Relaxed surfaces of Mo3Bi2 (I4/mmm)

Miller indices refer to the conventional cell with roughly a = 3.3 Å, c = 20.0 Å. A slab's termination, or an adsorbate's site, needn't be the most stable one. Unless it was free, the lattice is the bulk crystal's, which may come from another functional.

A (001) slab (4 Bi and 6 Mo atoms), relaxed in r2SCAN:
10
Lattice="3.3541 0 0 0 3.3541 0 0 0 30.7827" pbc="T T F"
Bi 0 0 7.292
Mo 1.677 1.677 9.153
Mo 0 0 10.477
Mo 1.677 1.677 11.826
Bi 0 0 13.662
Bi 1.677 1.677 17.12
Mo 0 0 18.956
Mo 1.677 1.677 20.306
Mo 0 0 21.63
Bi 1.677 1.677 23.491
